Relaxed structures from a DFT study of NH adsorbed on Al/Ni-terminated NiAl(110) precovered with 10.7 O per nm²

They can include metastable forms and reference structures, such as a clean host or a free molecule. Learned potentials proposed many of the starting structures, and made any amorphous part.

A slab (Al32HNNi32O10), relaxed in rev-vdW-DF2 with the first 32 atoms held:
76
Lattice="9.9787 0 0 -3.3262 9.408 0 0 0 22.5" pbc="T T F"
Ni 0 0 6
Al 2.495 0 6
Ni 4.989 0 6
Al 7.484 0 6
Al -0.832 2.352 6
Ni 1.663 2.352 6
Al 4.158 2.352 6
Ni 6.652 2.352 6
Ni -1.663 4.704 6
Al 0.832 4.704 6
Ni 3.326 4.704 6
Al 5.821 4.704 6
Al -2.495 7.056 6
Ni 0 7.056 6
Al 2.495 7.056 6
Ni 4.989 7.056 6
Al 0.832 1.176 8.037
Ni 3.326 1.176 8.037
Al 5.821 1.176 8.037
Ni 8.316 1.176 8.037
Ni 0 3.528 8.037
Al 2.495 3.528 8.037
Ni 4.989 3.528 8.037
Al 7.484 3.528 8.037
Al -0.832 5.88 8.037
Ni 1.663 5.88 8.037
Al 4.158 5.88 8.037
Ni 6.653 5.88 8.037
Ni -1.663 8.232 8.037
Al 0.832 8.232 8.037
Ni 3.326 8.232 8.037
Al 5.821 8.232 8.037
Al -0.804 2.391 9.942
Al 2.467 7.017 9.942
Al 2.495 0 10.039
Al 0.832 4.704 9.991
Al 5.821 4.704 10.039
Ni 4.99 0.026 10.12
Al 7.484 0 10.089
Ni 1.714 2.326 10.104
Al 4.175 2.34 10.066
Ni 6.628 2.343 10.12
Ni 3.367 4.665 10.104
Ni 8.274 4.743 10.104
Ni -0.05 7.082 10.104
Ni 5.014 7.065 10.12
Al 7.467 7.068 10.066
Ni 6.652 9.382 10.12
Ni 0.031 3.571 11.823
Ni 1.633 5.836 11.823
Ni 3.349 1.118 11.916
Ni 8.492 1.425 11.852
Ni 5.051 3.526 11.916
Ni 6.592 5.882 11.916
Ni 3.15 7.982 11.853
Ni -1.685 8.289 11.916
Al 2.483 3.536 12.379
Al -0.819 5.871 12.379
Al 5.935 1.095 12.475
Al 5.707 8.312 12.475
N 7.485 0 12.86
Al 0.599 1.405 13.19
Al 7.779 3.385 13.19
Al 3.864 6.023 13.19
Al 1.065 8.002 13.191
O 4.573 0.31 13.317
O 2.198 2.038 13.298
O 6.221 2.641 13.316
O 3.801 4.304 13.298
O 7.842 5.103 13.298
O 5.422 6.766 13.317
O -0.534 7.369 13.298
O -2.908 9.097 13.316
O -0.732 2.491 13.658
O 2.396 6.915 13.659
H 7.485 0.001 13.899

A slab (Al32HNNi32O10), relaxed in rev-vdW-DF2 with the first 32 atoms held:
76
Lattice="9.9787 0 0 -3.3262 9.408 0 0 0 22.5" pbc="T T F"
Ni 0 0 6
Al 2.495 0 6
Ni 4.989 0 6
Al 7.484 0 6
Al -0.832 2.352 6
Ni 1.663 2.352 6
Al 4.158 2.352 6
Ni 6.652 2.352 6
Ni -1.663 4.704 6
Al 0.832 4.704 6
Ni 3.326 4.704 6
Al 5.821 4.704 6
Al -2.495 7.056 6
Ni 0 7.056 6
Al 2.495 7.056 6
Ni 4.989 7.056 6
Al 0.832 1.176 8.037
Ni 3.326 1.176 8.037
Al 5.821 1.176 8.037
Ni 8.316 1.176 8.037
Ni 0 3.528 8.037
Al 2.495 3.528 8.037
Ni 4.989 3.528 8.037
Al 7.484 3.528 8.037
Al -0.832 5.88 8.037
Ni 1.663 5.88 8.037
Al 4.158 5.88 8.037
Ni 6.653 5.88 8.037
Ni -1.663 8.232 8.037
Al 0.832 8.232 8.037
Ni 3.326 8.232 8.037
Al 5.821 8.232 8.037
Al 4.199 2.411 9.924
Al 7.446 6.996 9.921
Al 0.835 4.708 10.046
Al 5.824 4.7 9.988
Ni -0.001 0.018 10.126
Al 2.494 0.002 10.087
Al -0.806 2.331 10.077
Ni 1.648 2.345 10.126
Ni 6.708 2.32 10.13
Ni -1.617 4.657 10.101
Ni 3.288 4.75 10.107
Ni 0.019 7.067 10.131
Al 2.47 7.072 10.07
Ni 4.932 7.078 10.107
Ni 1.66 9.389 10.119
Al 4.159 9.406 10.052
Ni 3.521 1.451 11.791
Ni 5.041 3.566 11.829
Ni 6.617 5.833 11.823
Ni -1.864 7.964 11.785
Ni 8.363 1.101 11.946
Ni 0.1 3.51 11.919
Ni 1.578 5.91 11.929
Ni 3.262 8.302 11.924
Al 7.504 3.54 12.361
Al 4.155 5.883 12.371
Al 1.013 1.038 12.595
Al 0.619 8.354 12.591
O -0.843 9.407 12.861
Al 5.599 1.401 13.173
Al 2.789 3.394 13.172
Al -1.138 6.024 13.186
Al 6.047 7.989 13.172
O -1.148 4.308 13.286
O 2.838 5.112 13.292
O 4.434 7.387 13.288
O 2.022 9.104 13.337
O 9.597 0.286 13.384
N 7.297 1.98 13.362
O 1.254 2.617 13.353
O 0.402 6.783 13.361
O 4.259 2.498 13.602
O 7.353 6.879 13.635
H 7.844 1.879 14.226

A slab (Al32HNNi32O10), relaxed in rev-vdW-DF2 with the first 32 atoms held:
76
Lattice="9.9787 0 0 -3.3262 9.408 0 0 0 22.5" pbc="T T F"
Ni 0 0 6
Al 2.495 0 6
Ni 4.989 0 6
Al 7.484 0 6
Al -0.832 2.352 6
Ni 1.663 2.352 6
Al 4.158 2.352 6
Ni 6.652 2.352 6
Ni -1.663 4.704 6
Al 0.832 4.704 6
Ni 3.326 4.704 6
Al 5.821 4.704 6
Al -2.495 7.056 6
Ni 0 7.056 6
Al 2.495 7.056 6
Ni 4.989 7.056 6
Al 0.832 1.176 8.037
Ni 3.326 1.176 8.037
Al 5.821 1.176 8.037
Ni 8.316 1.176 8.037
Ni 0 3.528 8.037
Al 2.495 3.528 8.037
Ni 4.989 3.528 8.037
Al 7.484 3.528 8.037
Al -0.832 5.88 8.037
Ni 1.663 5.88 8.037
Al 4.158 5.88 8.037
Ni 6.653 5.88 8.037
Ni -1.663 8.232 8.037
Al 0.832 8.232 8.037
Ni 3.326 8.232 8.037
Al 5.821 8.232 8.037
Al 4.117 2.298 9.925
Al -2.454 7.112 9.922
Al 2.495 -0.001 9.984
Al 0.838 4.706 10.046
Ni 9.934 0.046 10.11
Ni 1.608 2.377 10.106
Al 9.122 2.366 10.078
Ni 3.336 4.72 10.127
Al 5.826 4.697 10.09
Ni 8.321 4.684 10.121
Ni 0.059 7.031 10.105
Al 2.521 7.036 10.068
Ni 4.975 7.043 10.129
Ni 1.707 9.361 10.098
Al 4.161 9.404 10.054
Ni 6.669 2.351 10.153
Ni 3.293 1.121 11.822
Ni 4.823 3.233 11.8
Ni 6.85 6.146 11.788
Ni -1.627 8.28 11.819
Ni -0.036 3.607 11.92
Ni 1.733 5.801 11.925
Ni 3.411 8.191 11.925
Ni 8.221 1.202 11.951
Al 0.832 1.176 12.363
Al 0.825 8.21 12.354
Al 7.311 3.671 12.601
Al 4.357 5.746 12.609
O 5.83 4.706 12.867
Al 5.536 1.286 13.169
Al 2.724 3.279 13.168
Al -1.047 6.137 13.185
Al 6.137 8.1 13.162
O 9.505 0.412 13.313
O 1.113 2.674 13.292
O -1.252 4.432 13.343
O 0.57 6.717 13.292
O 2.132 8.973 13.276
N 7.166 2.029 13.436
O 2.952 4.982 13.354
O 4.598 7.33 13.353
O 4.043 2.168 13.597
O -2.367 7.231 13.633
H 7.738 1.846 14.269

A slab (Al32Ni32O10), relaxed in rev-vdW-DF2 with the first 32 atoms held:
74
Lattice="9.9787 0 0 -3.3262 9.408 0 0 0 22.5" pbc="T T F"
Ni 0 0 6
Al 2.495 0 6
Ni 4.989 0 6
Al 7.484 0 6
Al -0.832 2.352 6
Ni 1.663 2.352 6
Al 4.158 2.352 6
Ni 6.652 2.352 6
Ni -1.663 4.704 6
Al 0.832 4.704 6
Ni 3.326 4.704 6
Al 5.821 4.704 6
Al -2.495 7.056 6
Ni 0 7.056 6
Al 2.495 7.056 6
Ni 4.989 7.056 6
Al 0.832 1.176 8.037
Ni 3.326 1.176 8.037
Al 5.821 1.176 8.037
Ni 8.316 1.176 8.037
Ni 0 3.528 8.037
Al 2.495 3.528 8.037
Ni 4.989 3.528 8.037
Al 7.484 3.528 8.037
Al -0.832 5.88 8.037
Ni 1.663 5.88 8.037
Al 4.158 5.88 8.037
Ni 6.653 5.88 8.037
Ni -1.663 8.232 8.037
Al 0.832 8.232 8.037
Ni 3.326 8.232 8.037
Al 5.821 8.232 8.037
Al -0.875 9.376 9.913
Al 7.481 0.001 10.048
Al 5.832 4.749 9.972
Al 7.455 7.04 9.959
Ni 5 0.025 10.102
Ni 9.949 0.005 10.08
Al -0.82 2.331 10.088
Ni 1.645 2.398 10.15
Al 4.145 2.406 10.059
Ni -1.611 4.687 10.071
Al 0.836 4.712 10.056
Ni 3.301 4.725 10.106
Ni 0.001 7.039 10.083
Al 2.459 7.082 10.075
Ni 4.916 7.091 10.106
Ni 6.646 2.312 10.183
Ni 3.199 0.998 11.714
Ni -1.717 8.191 11.743
Ni 6.671 5.938 11.834
Ni 0.049 3.531 11.946
Ni 1.5 5.974 11.93
Ni 3.236 8.339 11.936
Ni 8.169 1.203 11.993
Ni 5.297 3.825 11.97
Al 7.598 3.577 12.224
Al 5.623 1.336 12.402
Al 4.156 5.953 12.363
Al 2.739 3.368 12.653
Al 0.989 1.024 12.881
O 4.262 2.444 12.992
O 2.825 5.058 13.114
Al 0.56 8.454 13.109
Al 6.045 7.998 13.189
O 9.415 0.343 13.34
O 1.26 2.689 13.319
Al -1.247 6.029 13.344
O 4.402 7.436 13.29
O -1.232 4.285 13.379
O 2.084 9.265 13.372
O -0.954 9.376 13.372
O 0.323 6.774 13.497
O 7.23 6.829 13.794
